Relaxed structures: Im-3m Ta(110) on R3c LiNbO3(11-20)

10 cells of Ta(110) on 2 of LiNbO3(11-20), with [1-15] along [1-100]; the film is strained by +5.0% and +1.3% in the plane and −3.2% along its normal. The learned potential PET-MAD placed the film on the substrate, for up to three pairs of terminations. DFT then relaxed up to 6 Å on each side of the interface, with the rest of the substrate held and the rest of the film rigid, and the same atoms of each slab alone.

The strained slab of Im-3m Ta(110) alone (Ta50), relaxed in r2SCAN+rVV10:
50
Lattice="-4.7779 7.4553 0 -6.1627 -7.4553 0 0 0 22.4" pbc="T T F"
Ta -4.454 -5.387 6.797
Ta -6.981 -3.15 6.797
Ta -4.176 -2.403 6.797
Ta -1.373 -1.659 6.797
Ta -9.509 -0.913 6.797
Ta -6.704 -0.167 6.797
Ta -3.9 0.578 6.797
Ta -1.095 1.324 6.797
Ta -6.427 2.815 6.797
Ta -3.623 3.56 6.797
Ta -5.994 -7.251 8.948
Ta -5.717 -4.269 8.948
Ta -2.913 -3.523 8.948
Ta -8.245 -2.032 8.948
Ta -5.44 -1.286 8.948
Ta -2.636 -0.541 8.948
Ta -7.968 0.95 8.948
Ta -5.163 1.696 8.948
Ta -2.359 2.441 8.948
Ta -4.886 4.678 8.948
Ta -4.454 -5.387 11.2
Ta -6.982 -3.151 11.2
Ta -4.177 -2.405 11.2
Ta -1.373 -1.66 11.2
Ta -9.509 -0.914 11.2
Ta -6.705 -0.169 11.2
Ta -3.9 0.577 11.2
Ta -1.096 1.322 11.2
Ta -6.428 2.813 11.2
Ta -3.623 3.559 11.2
Ta -5.991 -7.247 13.498
Ta -5.714 -4.265 13.498
Ta -2.909 -3.52 13.498
Ta -8.241 -2.029 13.498
Ta -5.437 -1.283 13.498
Ta -2.632 -0.538 13.498
Ta -7.964 0.954 13.498
Ta -5.16 1.699 13.498
Ta -2.355 2.445 13.498
Ta -4.883 4.681 13.498
Ta -6.973 -3.143 15.622
Ta -4.169 -2.398 15.622
Ta -9.501 -0.907 15.622
Ta -6.696 -0.161 15.622
Ta -3.892 0.584 15.622
Ta -1.087 1.33 15.622
Ta -9.224 2.075 15.622
Ta -6.419 2.821 15.622
Ta -3.615 3.566 15.622
Ta -6.142 5.803 15.622

The interface (Li32Nb32O96Ta50), relaxed in r2SCAN+rVV10:
210
Lattice="-4.7779 7.4553 0 -6.1627 -7.4553 0 0 0 44.8" pbc="T T F"
O -6.999 -5.288 6.886
O -6.306 2.167 6.886
O -6.818 -1.131 7.542
O -1.348 -1.131 7.542
O -4.98 -3.399 7.771
O -4.288 4.056 7.771
Nb -5.865 -5.178 8.179
Nb -5.172 2.277 8.179
Nb -5.367 -1.574 8.42
O -10.072 0.359 8.375
O -4.601 0.359 8.375
Nb -4.675 5.881 8.42
Li -8.159 -0.143 8.512
Li -2.688 -0.143 8.512
Li -3.173 -3.646 8.631
Li -2.48 3.81 8.631
O -8.807 -1.858 9.361
O -3.337 -1.858 9.361
O -7.074 -4.636 9.492
O -6.381 2.819 9.492
O -4.299 -4.791 9.949
O -3.607 2.665 9.949
O -6.063 -1.877 10.114
O -5.37 5.578 10.114
O -7.497 0.346 10.338
O -2.027 0.346 10.338
Li -5.8 -3.806 10.963
Nb -8.019 -1.608 11.026
Nb -2.549 -1.608 11.026
Nb -7.687 2.105 11.012
Nb -2.216 2.105 11.012
Li -5.108 3.649 10.963
Li -5.571 -0.018 11.174
Li -0.101 -0.018 11.174
O -7.939 -3.37 11.665
O -7.246 4.085 11.665
O -6.432 -5.655 11.923
O -5.74 1.8 11.923
O -9.468 -0.936 12.009
O -3.998 -0.936 12.009
O -6.721 -0.958 12.587
O -1.251 -0.958 12.587
O -8.493 1.79 12.673
O -3.023 1.79 12.673
O -5.181 -3.381 12.916
O -4.489 4.075 12.916
Nb -5.615 -5.351 13.58
Li -8.548 -3.725 13.58
Nb -5.268 -1.624 13.58
Li -8.202 0.002 13.58
Li -2.732 0.002 13.58
Nb -4.922 2.104 13.58
Li -7.856 3.73 13.58
Nb -4.576 5.832 13.58
O -10.306 0.347 14.243
O -4.835 0.347 14.243
O -8.842 -1.937 14.482
O -3.372 -1.937 14.482
O -7.073 -4.697 14.57
O -6.381 2.758 14.57
O -4.338 -4.697 15.146
O -3.646 2.758 15.146
O -6.107 -1.937 15.233
O -5.414 5.518 15.233
O -7.571 0.347 15.472
O -2.1 0.347 15.472
Li -5.813 -3.725 16.136
Nb -8.004 -1.624 16.136
Nb -2.533 -1.624 16.136
Li -10.937 0.002 16.136
Li -5.467 0.002 16.136
Nb -7.657 2.104 16.136
Nb -2.187 2.104 16.136
Li -5.12 3.73 16.136
O -7.917 -3.381 16.799
O -7.224 4.075 16.799
O -6.453 -5.665 17.038
O -5.761 1.791 17.038
O -9.462 -0.969 17.126
O -3.992 -0.969 17.126
O -6.727 -0.969 17.702
O -1.257 -0.969 17.702
O -8.496 1.791 17.79
O -3.025 1.791 17.79
O -5.181 -3.381 18.029
O -4.489 4.075 18.029
Nb -5.615 -5.351 18.692
Li -8.548 -3.725 18.692
Nb -5.268 -1.624 18.692
Li -8.202 0.002 18.692
Li -2.732 0.002 18.692
Nb -4.922 2.104 18.692
Li -7.856 3.73 18.692
Nb -4.576 5.832 18.692
O -10.306 0.347 19.356
O -4.835 0.347 19.356
O -8.842 -1.937 19.595
O -3.372 -1.937 19.595
O -7.073 -4.697 19.682
O -6.381 2.758 19.682
O -4.338 -4.697 20.258
O -6.107 -1.937 20.346
O -3.646 2.758 20.258
O -5.414 5.518 20.346
O -7.571 0.347 20.585
O -2.1 0.347 20.585
Li -5.813 -3.725 21.248
Nb -8.004 -1.624 21.248
Nb -2.533 -1.624 21.248
Li -10.937 0.002 21.248
Li -5.467 0.002 21.248
Nb -7.657 2.104 21.248
Nb -2.187 2.104 21.248
Li -5.12 3.73 21.248
O -7.917 -3.381 21.912
O -7.224 4.075 21.912
O -6.491 -5.668 22.16
O -4.017 -0.983 22.244
O -9.488 -0.94 22.203
O -5.796 1.798 22.172
O -6.753 -0.984 22.811
O -1.266 -0.984 22.811
O -8.535 1.825 22.905
O -3.042 1.777 22.906
O -4.508 4.066 23.109
O -5.26 -3.398 23.153
Li -3.103 -3.71 23.744
Li -8.231 -0.006 23.738
Nb -5.673 -5.347 23.819
Nb -5.245 -1.621 23.762
Li -2.667 0.027 23.778
Nb -4.863 2.099 23.818
Nb -4.462 5.815 23.766
Li -8.55 -3.697 23.949
O -4.824 0.329 24.457
O -10.336 0.365 24.462
O -8.927 -1.864 24.693
O -3.478 -2.038 24.769
O -6.407 2.816 24.824
O -7.115 -4.83 24.938
O -4.456 -4.649 25.445
O -3.824 2.784 25.362
O -6.057 -1.888 25.495
O -7.522 0.399 25.491
O -5.427 5.578 25.487
O -2.25 0.301 25.781
Li -5.944 -3.702 26.188
Li -5.124 -0.277 26.238
Nb -7.661 2.123 26.173
Li -5.188 3.834 26.151
Nb -2.394 -1.508 26.264
Li -10.784 -0.013 26.263
Nb -7.788 -1.436 26.412
Nb -2.33 2.211 26.539
O -8.061 -3.337 26.81
O -7.11 4.004 27.265
O -9.461 -0.932 27.4
O -4.137 -1.382 27.625
O -3.832 1.448 27.781
O -8.7 1.492 27.815
Ta -7.854 -3.417 28.831
Ta -7.864 -0.226 28.862
Ta -5.474 -5.444 29.023
Ta -5.248 -2.574 29.019
Ta -2.409 -1.956 28.973
Ta -4.964 0.238 28.996
Ta -1.99 0.991 28.986
Ta -7.292 2.668 28.982
Ta -4.415 3.133 29.045
Ta -4.493 6.299 28.975
Ta -9.25 -2.265 31.147
Ta -3.94 -3.782 31.2
Ta -6.497 -1.49 31.201
Ta -0.829 -0.015 31.245
Ta -8.994 0.716 31.206
Ta -6.155 1.454 31.23
Ta -3.359 2.188 31.245
Ta -5.85 4.42 31.195
Ta -6.731 -4.499 31.258
Ta -3.671 -0.782 31.256
Ta -5.477 -5.626 33.456
Ta -8.005 -3.39 33.456
Ta -5.2 -2.644 33.456
Ta -2.396 -1.899 33.456
Ta -7.728 -0.407 33.456
Ta -4.923 0.338 33.456
Ta -2.119 1.084 33.456
Ta -7.451 2.575 33.456
Ta -4.646 3.32 33.456
Ta -4.37 6.302 33.456
Ta -6.737 -4.504 35.755
Ta -3.932 -3.758 35.755
Ta -9.264 -2.267 35.755
Ta -6.46 -1.522 35.755
Ta -3.655 -0.776 35.755
Ta -0.851 -0.031 35.755
Ta -8.987 0.715 35.755
Ta -6.183 1.46 35.755
Ta -3.379 2.206 35.755
Ta -5.906 4.442 35.755
Ta -5.469 -5.619 37.879
Ta -7.996 -3.382 37.879
Ta -5.192 -2.637 37.879
Ta -2.388 -1.891 37.879
Ta -7.719 -0.4 37.879
Ta -4.915 0.346 37.879
Ta -2.111 1.091 37.879
Ta -7.442 2.582 37.879
Ta -4.638 3.328 37.879
Ta -4.361 6.31 37.879
